Relaxed structures from a DFT study of these cases:
- an O vacancy with added F near the interface of amorphous HfO2 on amorphous InGaZnO4
- an O vacancy near the interface of amorphous HfO2 on amorphous InGaZnO4

They can include metastable forms and reference structures, such as a clean host or a free molecule. Learned potentials proposed many of the starting structures, and made any amorphous part.

A periodic cell (Ga20Hf40In20O159Zn20, charge +1, net moment 1 μB), relaxed in r2SCAN:
259
Lattice="11 0 0 0 11 0 0 0 26.3517" pbc="T T T"
O 7.879 1.065 0.057
O 6.045 8.407 0.108
In 1.717 9.321 0.239
O 4.366 5.713 0.435
O 5.184 0.089 0.465
Ga 0.844 4.339 0.716
O 3.431 8.272 0.668
In 9.548 2.144 0.912
O 10.36 5.596 0.872
Zn 5.225 2.029 0.999
O 0.204 7.962 1.123
O 7.627 9.789 1.53
Zn 6.967 7.497 1.59
O 7.171 5.428 1.683
In 4.839 9.567 1.821
In 1.878 1.042 1.912
In 9.689 9.554 1.867
O 0.735 10.297 1.854
O 0.724 2.831 1.975
O 1.828 5.359 1.989
Zn 7.258 0.602 2.069
O 3.648 2.156 2.199
Ga 8.985 5.512 2.227
In 3.63 6.6 2.208
O 8.774 7.457 2.303
O 6.61 2.421 2.361
Ga 0.649 6.773 2.478
O 9.215 3.665 2.643
O 9.247 0.862 2.664
O 5.351 7.745 2.786
O 3.199 10.447 2.831
Zn 2.946 3.782 2.892
Zn 6.189 4.209 2.896
O 1.987 7.825 3.132
O 5.842 10.856 3.402
O 4.508 4.879 3.464
O 10.452 5.932 3.638
Ga 1.618 9.615 3.579
Zn 4.231 0.942 3.713
Zn 8.144 2.442 3.846
In 0.094 3.845 3.789
O 10.324 9.285 3.93
O 1.225 0.611 4.101
O 7.66 5.971 4.529
In 9.114 7.595 4.518
In 10.191 0.371 4.599
O 1.988 3.985 4.583
In 5.781 7.161 4.75
Ga 6.831 10.364 4.843
O 6.779 3.245 5.041
O 3.665 6.794 4.959
O 7.28 8.634 4.993
O 8.169 0.653 5.238
O 10.196 2.628 5.195
O 3.741 1.73 5.399
O 2.061 9.419 5.441
In 3.648 4.775 5.554
Ga 7.267 4.791 5.889
In 2.026 0.613 6.091
Zn 5.436 2.143 6.07
Ga 2.993 7.991 6.129
O 5.972 0.068 6.338
O 5.636 5.573 6.319
O 9.915 7.509 6.474
O 10.962 10.732 6.498
O 4.753 8.444 6.72
Zn 0.388 8.79 6.759
Ga 10.636 3.044 6.939
Ga 7.738 0.955 7.085
O 0.076 4.756 7.426
O 8.34 4.871 7.393
O 1.823 7.423 7.417
Ga 4.873 10.116 7.472
O 1.001 1.912 7.614
O 3.279 4.459 7.582
Ga 9.76 6.084 7.576
O 6.465 2.223 7.715
Zn 5.553 6.936 7.718
O 3.141 10.707 7.708
O 9.197 2.146 7.759
Zn 1.748 5.591 8.076
O 8.456 10.586 8.098
In 10.406 0.384 8.436
O 7.205 7.229 8.673
O 0.592 9.53 8.842
In 7.811 3.434 8.922
O 5.74 10.37 9.055
Zn 2.044 2.242 9.161
In 7.561 9.148 9.245
Ga 2.38 9.96 9.248
Ga 4.203 4.489 9.259
O 4.528 6.391 9.258
O 10.253 6.66 9.322
Zn 5.517 1.354 9.43
O 3.947 2.634 9.557
O 6.108 4.419 10.038
O 3.648 8.857 9.98
O 2.413 5.349 10.107
Ga 10.898 8.313 10.06
O 2.193 0.432 10.29
O 7.203 1.902 10.272
O 10.111 0.921 10.412
In 6.345 6.544 10.534
Ga 3.164 7.097 10.521
O 9.073 3.917 10.553
O 9.274 9.016 10.612
Ga 9.656 5.645 10.756
O 1.35 2.708 10.959
O 1.399 7.851 11.044
O 6.492 8.724 11.084
Ga 4.925 9.808 11.077
O 5.099 0.635 11.319
In 8.33 0.553 11.321
Zn 0.67 0.61 11.532
In 3.414 1.785 11.573
Ga 1.714 4.373 11.628
O 8.192 6.356 11.606
Zn 6.728 3.227 11.696
O 0.015 5.184 11.904
O 4.566 6.687 11.881
O 3.495 3.867 12.147
In 9.877 3.172 12.413
In 8.578 8.364 12.545
O 0.38 9.94 12.532
O 4.203 9.368 12.746
O 7.965 2.083 12.869
Ga 4.467 5.17 12.884
Ga 1.098 8.297 12.922
O 8.108 10.415 13.009
O 10.838 1.537 13.217
O 6.141 4.348 13.197
O 10.413 7.477 13.336
O 2.746 1.017 13.389
O 2.027 6.691 13.449
Zn 5.486 8.165 13.412
O 1.217 3.924 13.592
Zn 7.747 5.692 13.653
O 7.18 7.518 13.791
O 9.394 4.553 13.961
Zn 10.491 10.662 14
Hf 0.223 5.711 14.11
Zn 3.333 10.286 14.171
Hf 1.481 2.138 14.448
Hf 7.62 0.814 14.555
O 4.271 5.534 14.716
O 1.849 8.864 14.75
Hf 2.979 7.155 15.272
O 4.701 8.252 15.271
Hf 5.627 4.256 15.425
O 9.119 10.814 15.375
O 6.079 0.065 15.624
O 0.755 0.332 15.553
O 7.312 5.166 15.632
O 8.459 2.304 15.674
O 2.948 2.639 15.848
O 1.634 5.669 15.821
O 0.15 2.801 15.925
O 10.171 6.006 15.88
O 3.443 10.676 16.105
Hf 9.171 4.26 16.175
Hf 10.065 1.185 16.597
Hf 4.46 1.284 16.61
Hf 5.772 9.119 16.739
Hf 1.301 9.715 16.737
O 7.501 8.248 16.848
O 2.396 7.862 17.145
O 10.784 8.27 17.118
O 5.336 4.258 17.331
Hf 0.563 6.412 17.431
Hf 1.749 3.371 17.478
O 10.856 4.348 17.628
O 10.47 10.617 17.838
O 8.272 4.651 17.918
O 5.104 7.467 17.86
O 5.834 1.504 18.049
Hf 9.018 8.823 18.11
Hf 6.712 6.134 18.167
O 9.324 2.03 18.275
O 3.438 2.284 18.289
O 2.235 10.286 18.357
O 2.078 5.157 18.543
O 5.09 9.969 18.514
O 0.996 1.976 18.616
O 7.962 10.484 18.582
Hf 3.522 8.535 19.026
O 8.082 7.236 19.138
Hf 5.198 3.231 19.187
Hf 9.799 3.837 19.3
O 10.559 6.132 19.297
Hf 9.633 0.483 19.648
Hf 2.524 0.855 19.71
O 5.799 5.318 19.677
O 1.641 7.799 19.689
Hf 6.298 0.276 19.78
O 9.942 8.906 19.974
O 6.831 2.537 20.18
O 4.542 1.302 20.382
Hf 1.362 5.796 20.374
O 8.571 4.836 20.491
O 0.477 0.188 20.605
O 4.247 7.61 20.642
O 2.99 9.952 20.613
O 0.401 4.06 20.71
O 9.655 2.263 20.753
O 4.132 3.853 20.797
Hf 9.235 6.737 20.881
O 8.098 0.204 20.952
Hf 0.742 9.138 21.049
O 2.238 2.019 21.393
O 5.968 9.939 21.437
Hf 4.641 5.742 21.608
O 0.132 7.03 21.742
Hf 7.551 3.573 21.756
O 7.878 7.835 21.849
Hf 0.347 2.275 21.888
O 2.525 5.951 21.985
Hf 4.11 2.355 22.334
O 6.483 5.217 22.272
Hf 4.158 9.243 22.264
Hf 7.884 9.786 22.401
O 2.057 8.702 22.59
O 10.061 9.551 22.562
O 4.016 0.24 22.841
O 8.922 5.608 22.832
O 6.154 2.454 22.877
O 5.059 7.395 23.083
O 4.125 4.305 23.217
O 8.728 2.879 23.257
O 0.578 0.832 23.444
O 0.407 3.423 23.524
Hf 1.511 6.978 23.46
Hf 7.232 6.724 23.555
O 8.504 0.112 24.015
O 7.232 8.766 24.111
O 3.246 2.13 24.299
Hf 9.666 4.436 24.352
Hf 10.386 10.42 24.377
O 3.948 9.277 24.504
O 6.11 0.318 24.563
Hf 7.308 2 24.575
O 0.074 6.031 24.59
O 2.931 6.354 24.704
Hf 4.113 0.252 24.875
O 5.876 5.853 24.88
O 0.602 8.632 24.883
Hf 1.184 2.065 25.002
Hf 3.973 4.353 25.186
O 8.481 6.36 25.235
Hf 4.566 7.427 25.317
O 8.195 3.632 25.583
O 5.54 3.073 25.735
Hf 7.258 10.03 25.789
O 10.79 0.793 25.922
O 10.711 3.332 25.919
Hf 10.14 7.28 25.868
O 9.287 9.252 25.901
O 2.231 3.694 26.01
O 2.372 0.39 26.114
Zn 6.804 4.822 26.247

A periodic cell (Ga20Hf40In20O159Zn20, charge +2), relaxed in r2SCAN:
259
Lattice="11 0 0 0 11 0 0 0 26.3517" pbc="T T T"
O 7.918 1.035 0.074
O 6.095 8.383 0.096
In 1.762 9.301 0.248
O 4.407 5.697 0.43
O 5.217 0.07 0.454
Ga 0.897 4.331 0.711
O 3.482 8.259 0.661
O 10.377 5.56 0.824
In 9.573 2.149 0.919
Zn 5.262 2.006 1.004
O 0.258 7.927 1.115
O 7.652 9.767 1.535
Zn 7.016 7.503 1.597
O 7.21 5.428 1.69
In 4.874 9.566 1.827
O 0.768 10.278 1.845
In 1.903 1.034 1.899
In 9.722 9.541 1.864
O 0.775 2.837 1.977
O 1.868 5.369 1.97
Zn 7.303 0.587 2.088
O 3.677 2.149 2.181
Ga 9.032 5.499 2.207
In 3.676 6.594 2.204
O 8.825 7.446 2.296
O 6.641 2.406 2.379
Ga 0.702 6.773 2.495
O 9.288 0.829 2.645
O 9.243 3.65 2.64
O 5.395 7.743 2.774
O 3.223 10.451 2.817
Zn 2.963 3.769 2.872
Zn 6.224 4.204 2.887
O 2.033 7.831 3.135
O 4.536 4.869 3.443
O 5.864 10.849 3.401
O 10.489 5.918 3.619
Ga 1.641 9.62 3.568
Zn 4.258 0.944 3.703
In 0.12 3.83 3.788
Zn 8.162 2.458 3.877
O 10.365 9.268 3.928
O 1.227 0.629 4.079
O 7.697 5.971 4.545
In 9.149 7.585 4.518
In 10.195 0.36 4.582
O 2.013 4.008 4.565
In 5.833 7.177 4.74
O 3.721 6.823 4.928
Ga 6.843 10.371 4.853
O 7.32 8.648 4.989
O 6.788 3.261 5.071
O 8.171 0.677 5.225
O 10.181 2.635 5.184
O 3.75 1.743 5.377
O 2.099 9.457 5.42
In 3.693 4.799 5.501
Ga 7.281 4.808 5.913
In 2.03 0.637 6.06
Zn 5.424 2.174 6.078
Ga 3.025 8.021 6.083
O 5.971 0.092 6.338
O 5.658 5.611 6.324
O 9.92 7.499 6.489
O 10.97 10.712 6.471
O 4.758 8.494 6.718
Zn 0.398 8.779 6.739
Ga 10.608 3.054 6.929
Ga 7.704 0.979 7.074
O 1.836 7.441 7.35
O 0.057 4.762 7.427
O 8.324 4.888 7.44
O 3.302 4.474 7.515
Ga 4.861 10.16 7.482
O 0.973 1.914 7.573
Ga 9.746 6.094 7.614
O 6.434 2.24 7.744
Zn 5.565 6.992 7.702
O 3.131 10.769 7.709
O 9.166 2.163 7.753
Zn 1.753 5.604 7.955
O 8.415 10.573 8.035
In 10.36 0.36 8.373
O 7.184 7.285 8.699
O 0.563 9.515 8.84
In 7.807 3.436 8.951
Zn 2.004 2.244 9.118
O 5.71 10.416 9.083
Ga 4.219 4.532 9.17
O 4.511 6.439 9.236
Ga 2.34 9.997 9.216
In 7.538 9.204 9.275
O 10.213 6.649 9.375
Zn 5.48 1.42 9.453
O 3.888 2.709 9.561
O 3.611 8.897 9.938
O 6.072 4.452 9.999
O 2.371 5.424 9.967
Ga 10.868 8.318 10.083
O 2.134 0.459 10.281
O 10.039 0.881 10.331
O 7.164 1.943 10.326
In 6.289 6.571 10.52
Ga 3.132 7.146 10.48
O 9.238 9.02 10.624
O 8.979 3.945 10.667
Ga 9.586 5.671 10.823
O 1.266 2.749 10.899
Ga 4.869 9.892 11.024
O 1.377 7.842 11.057
O 6.433 8.776 11.123
O 4.989 0.717 11.305
Zn 0.559 0.492 11.434
In 8.332 0.656 11.405
Ga 1.624 4.464 11.375
In 3.312 1.89 11.551
O 8.106 6.407 11.629
Zn 6.701 3.311 11.713
O 0.002 5.179 11.938
O 4.491 6.699 11.881
O 3.223 3.958 12.228
In 8.493 8.387 12.533
O 0.314 9.919 12.533
In 9.801 3.263 12.564
O 4.102 9.427 12.678
Ga 4.33 5.185 12.915
Ga 1.042 8.282 12.931
O 7.864 2.143 12.955
O 10.598 1.412 13.078
O 8.165 10.486 13.095
O 6.045 4.445 13.168
O 10.341 7.486 13.326
Zn 5.388 8.189 13.278
O 2.745 1.175 13.411
O 1.951 6.604 13.436
Zn 7.567 5.802 13.665
O 0.703 3.715 13.917
O 7.092 7.653 13.856
Zn 10.08 10.497 13.909
O 9.208 4.73 13.954
Hf 0.16 5.707 14.141
Zn 3.266 10.333 14.087
Hf 1.152 1.814 14.316
Hf 7.448 1.01 14.684
O 1.842 8.791 14.7
O 4.11 5.346 14.768
Hf 2.918 7.075 15.24
O 4.664 8.077 15.171
O 0.401 0.05 15.295
O 5.701 2.157 15.336
Hf 5.578 4.163 15.479
O 8.698 2.453 15.642
O 6.094 10.654 15.587
O 8.838 10.909 15.576
O 7.181 5.254 15.687
O 1.57 5.644 15.824
O 10.128 6.081 15.913
O 3.11 10.911 15.918
Hf 9.011 4.43 16.163
O 0.883 2.231 16.269
Hf 5.895 8.799 16.549
Hf 10.051 1.143 16.623
Hf 1.314 9.728 16.66
Hf 4.763 0.764 16.758
O 7.607 7.949 16.933
O 2.394 7.866 17.11
O 10.796 8.273 17.163
O 5.323 4.325 17.401
Hf 0.549 6.406 17.43
O 10.802 4.186 17.47
Hf 1.772 3.322 17.715
O 5.124 7.412 17.881
O 10.548 10.642 17.853
O 3.502 2.188 17.954
O 8.23 4.607 17.966
O 4.96 10.014 17.984
O 6.037 1.482 18.144
Hf 6.747 6.104 18.214
Hf 9.037 8.759 18.181
O 9.376 1.936 18.349
O 2.25 10.32 18.306
O 2.044 5.186 18.552
O 7.982 10.411 18.681
Hf 3.527 8.529 18.949
O 1.086 2.201 19.086
Hf 5.261 3.207 19.173
Hf 9.869 3.762 19.296
O 10.563 6.064 19.256
O 8.12 7.198 19.252
Hf 9.745 0.407 19.713
O 5.843 5.28 19.742
O 1.664 7.809 19.666
Hf 2.601 0.794 19.753
Hf 6.495 0.383 19.892
O 9.985 8.983 19.988
O 4.572 1.295 20.292
O 6.869 2.516 20.267
Hf 1.39 5.825 20.399
O 8.605 4.74 20.462
O 3.138 9.929 20.541
O 0.598 0.129 20.628
O 4.285 7.595 20.582
O 4.13 3.812 20.747
O 9.754 2.223 20.784
O 0.39 4.138 20.797
Hf 9.262 6.606 20.92
O 8.208 0.244 21.046
Hf 0.764 9.105 21.074
O 6.068 9.922 21.38
O 2.336 1.946 21.471
Hf 4.685 5.724 21.574
O 0.161 7.025 21.73
Hf 7.632 3.579 21.839
Hf 0.448 2.303 21.89
O 7.987 7.784 21.894
O 2.574 5.953 21.982
Hf 4.245 9.206 22.226
Hf 4.174 2.346 22.346
O 6.513 5.196 22.285
Hf 7.973 9.74 22.428
O 2.136 8.688 22.555
O 10.127 9.53 22.577
O 4.117 0.208 22.812
O 8.935 5.485 22.81
O 6.215 2.439 22.903
O 5.122 7.37 23.04
O 4.167 4.284 23.196
O 8.779 2.844 23.336
O 0.611 0.83 23.448
O 0.473 3.418 23.541
Hf 1.574 6.979 23.476
Hf 7.264 6.692 23.562
O 8.554 0.06 24.042
O 7.259 8.743 24.105
O 3.315 2.1 24.297
Hf 9.724 4.406 24.405
Hf 10.443 10.419 24.401
O 4.002 9.241 24.476
O 6.162 0.298 24.568
Hf 7.338 1.988 24.624
O 0.115 6.026 24.56
O 2.983 6.334 24.697
Hf 4.164 0.213 24.857
O 5.91 5.828 24.881
O 0.662 8.616 24.877
Hf 1.242 2.039 25.006
Hf 4.024 4.34 25.178
O 8.537 6.33 25.2
Hf 4.616 7.416 25.326
O 5.596 3.061 25.741
O 8.258 3.607 25.661
Hf 7.303 10.01 25.794
O 10.841 0.775 25.937
O 10.777 3.297 25.923
Hf 10.189 7.264 25.86
O 9.335 9.223 25.911
O 2.288 3.681 26.004
O 2.417 0.36 26.095
Zn 6.84 4.806 26.262

A periodic cell (Ga20Hf40In20O159Zn20, charge +2), relaxed in r2SCAN:
259
Lattice="11 0 0 0 11 0 0 0 26.3517" pbc="T T T"
O 7.907 1.123 0.048
O 6.053 8.44 0.106
In 1.715 9.353 0.255
O 4.351 5.75 0.435
O 5.204 0.102 0.464
Ga 0.798 4.353 0.724
O 3.434 8.306 0.665
O 10.332 5.615 0.843
Zn 5.227 2.047 1.008
In 9.599 2.106 0.97
O 0.2 7.979 1.128
O 7.64 9.826 1.516
Zn 6.957 7.492 1.577
O 7.165 5.432 1.67
In 4.848 9.581 1.829
In 1.885 1.05 1.94
In 9.684 9.55 1.892
O 0.732 10.309 1.873
O 0.699 2.823 1.972
O 1.808 5.364 1.99
Zn 7.259 0.619 2.084
O 3.647 2.166 2.209
Ga 8.978 5.517 2.214
In 3.624 6.614 2.219
O 8.759 7.465 2.301
O 6.609 2.42 2.376
Ga 0.647 6.789 2.485
O 9.214 3.674 2.649
O 9.247 0.855 2.7
O 5.352 7.751 2.784
O 3.207 10.457 2.836
Zn 2.946 3.802 2.878
Zn 6.204 4.211 2.903
O 1.994 7.834 3.126
O 5.848 10.852 3.412
O 4.516 4.879 3.454
O 10.447 5.94 3.627
Ga 1.632 9.62 3.589
Zn 4.246 0.955 3.719
In 0.089 3.852 3.8
Zn 8.161 2.44 3.868
O 10.322 9.267 3.944
O 1.23 0.599 4.12
O 7.658 5.944 4.526
In 9.106 7.579 4.527
In 10.196 0.35 4.623
O 1.988 3.977 4.573
In 5.779 7.133 4.744
O 3.661 6.766 4.948
Ga 6.831 10.34 4.851
O 7.273 8.609 4.999
O 6.786 3.219 5.053
O 10.191 2.614 5.192
O 8.174 0.617 5.257
O 3.748 1.727 5.41
O 2.075 9.399 5.445
In 3.655 4.743 5.551
Ga 7.271 4.768 5.894
In 2.044 0.588 6.1
Zn 5.446 2.118 6.082
Ga 2.994 7.96 6.123
O 5.634 5.542 6.313
O 5.975 0.031 6.354
O 9.909 7.479 6.485
O 10.973 10.693 6.509
O 4.754 8.399 6.726
Zn 0.392 8.751 6.76
Ga 10.64 3.01 6.94
Ga 7.746 0.915 7.097
O 0.084 4.723 7.417
O 8.348 4.827 7.396
O 1.826 7.384 7.409
Ga 4.876 10.07 7.474
O 1.01 1.881 7.611
O 3.289 4.424 7.584
Ga 9.764 6.044 7.577
O 6.474 2.185 7.723
Zn 5.542 6.89 7.721
O 3.151 10.672 7.714
O 9.21 2.101 7.759
Zn 1.756 5.551 8.066
O 8.459 10.556 8.129
In 10.422 0.344 8.437
O 7.216 7.158 8.658
O 0.603 9.48 8.842
In 7.829 3.384 8.926
O 5.74 10.307 9.07
Zn 2.052 2.18 9.16
In 7.579 9.073 9.22
Ga 2.391 9.895 9.241
Ga 4.201 4.429 9.266
O 4.558 6.32 9.28
O 10.281 6.602 9.327
Zn 5.534 1.304 9.421
O 3.961 2.574 9.547
O 3.664 8.777 9.945
O 6.126 4.333 10.076
O 2.434 5.286 10.12
Ga 10.921 8.257 10.057
O 7.233 1.818 10.247
O 2.224 0.366 10.29
O 10.153 0.879 10.414
O 9.13 3.842 10.526
In 6.376 6.46 10.523
Ga 3.187 7.03 10.535
O 9.289 8.961 10.592
Ga 9.706 5.566 10.75
O 1.381 2.64 10.971
O 1.421 7.784 11.044
Ga 4.953 9.754 11.01
O 6.513 8.65 11.069
In 8.364 0.461 11.274
O 5.126 0.58 11.337
Zn 0.705 0.561 11.539
In 3.433 1.73 11.555
Ga 1.744 4.303 11.643
O 8.22 6.256 11.591
Zn 6.706 3.107 11.691
O 0.041 5.085 11.925
O 4.614 6.582 11.912
O 3.518 3.799 12.151
In 9.863 3.092 12.4
In 8.594 8.276 12.51
O 0.421 9.889 12.527
O 4.193 9.268 12.661
O 7.969 1.986 12.832
Ga 4.495 5.068 12.93
Ga 1.112 8.232 12.913
O 8.219 10.332 12.984
O 10.845 1.49 13.236
O 6.126 4.152 13.274
O 10.431 7.392 13.279
Zn 5.478 8.04 13.317
O 2.755 1.009 13.386
O 2.068 6.614 13.445
Zn 7.777 5.624 13.621
O 1.271 3.87 13.657
O 7.189 7.439 13.746
O 9.404 4.486 13.964
Zn 3.415 10.28 14.024
Zn 10.454 10.596 13.956
Hf 0.246 5.654 14.101
Hf 7.628 0.695 14.509
Hf 1.473 2.068 14.484
O 4.298 5.403 14.777
O 1.757 8.74 14.762
O 4.759 8.065 15.199
Hf 2.978 7.107 15.273
O 9.11 10.745 15.388
O 0.705 0.289 15.522
Hf 5.696 4.201 15.477
O 6.087 10.942 15.5
O 8.324 2.277 15.644
O 7.299 5.192 15.607
O 10.168 6.002 15.846
O 1.646 5.647 15.861
O 3.426 10.382 15.921
O 2.871 2.35 16.035
O 0.081 2.764 15.95
Hf 9.185 4.239 16.167
Hf 9.986 1.158 16.581
Hf 5.755 9.107 16.585
Hf 1.368 9.727 16.653
O 7.514 8.322 16.815
O 10.795 8.325 17.11
Hf 3.997 0.849 17.163
O 2.445 7.916 17.163
O 5.356 4.358 17.365
Hf 0.532 6.452 17.419
Hf 1.686 3.395 17.544
O 10.833 4.4 17.599
O 8.267 4.684 17.884
O 5.142 7.536 17.902
O 10.478 10.678 17.877
O 5.688 1.579 18.003
Hf 9.007 8.891 18.093
O 2.362 10.844 18.097
O 9.274 2.08 18.236
Hf 6.706 6.162 18.2
O 4.952 10.117 18.297
O 3.305 2.417 18.512
O 2.045 5.197 18.562
O 7.943 10.559 18.598
O 0.85 2.188 18.829
Hf 3.574 8.526 19.029
O 8.082 7.293 19.12
Hf 5.151 3.293 19.189
Hf 9.806 3.878 19.284
O 10.55 6.185 19.276
Hf 9.622 0.565 19.644
O 1.641 7.878 19.644
O 5.779 5.366 19.709
Hf 6.307 0.387 19.804
Hf 2.404 0.983 19.901
O 9.92 8.952 19.971
O 6.792 2.547 20.163
O 4.498 1.331 20.428
O 8.527 4.881 20.436
Hf 1.348 5.863 20.38
O 2.94 10.005 20.492
O 0.461 0.226 20.62
O 4.255 7.644 20.627
O 9.603 2.345 20.736
O 4.141 3.889 20.841
O 0.318 4.192 20.798
Hf 9.221 6.767 20.863
O 8.088 0.281 20.97
Hf 0.704 9.167 21.044
O 5.948 9.989 21.36
O 2.174 2.155 21.537
Hf 4.647 5.767 21.642
Hf 7.585 3.601 21.74
O 0.127 7.105 21.723
O 7.87 7.87 21.835
Hf 0.248 2.42 21.973
O 2.524 6.013 21.981
O 6.493 5.238 22.284
Hf 4.144 9.292 22.257
Hf 4.12 2.415 22.377
Hf 7.891 9.816 22.384
O 2.07 8.762 22.555
O 10.047 9.588 22.562
O 3.994 0.274 22.837
O 8.924 5.627 22.794
O 6.191 2.502 22.875
O 5.052 7.449 23.059
O 8.829 2.89 23.201
O 4.129 4.354 23.246
O 0.521 0.916 23.457
Hf 1.516 7.039 23.466
O 0.443 3.528 23.588
Hf 7.232 6.76 23.551
O 8.504 0.156 24.004
O 7.215 8.825 24.087
O 3.253 2.164 24.329
Hf 9.659 4.506 24.355
Hf 10.382 10.456 24.387
Hf 7.372 2.015 24.541
O 3.958 9.316 24.484
O 6.109 0.379 24.564
O 0.076 6.093 24.575
O 2.922 6.408 24.705
Hf 4.119 0.286 24.888
O 5.876 5.925 24.883
O 0.616 8.682 24.877
Hf 1.182 2.088 25.031
Hf 3.938 4.391 25.218
O 8.497 6.422 25.194
Hf 4.566 7.473 25.32
O 8.116 3.724 25.451
O 5.494 3.138 25.782
Hf 7.251 10.073 25.789
O 10.818 0.782 25.948
O 10.653 3.327 25.93
Hf 10.141 7.328 25.86
O 9.281 9.284 25.881
O 2.192 3.73 26.022
O 2.386 0.417 26.127
Zn 6.732 4.819 26.251
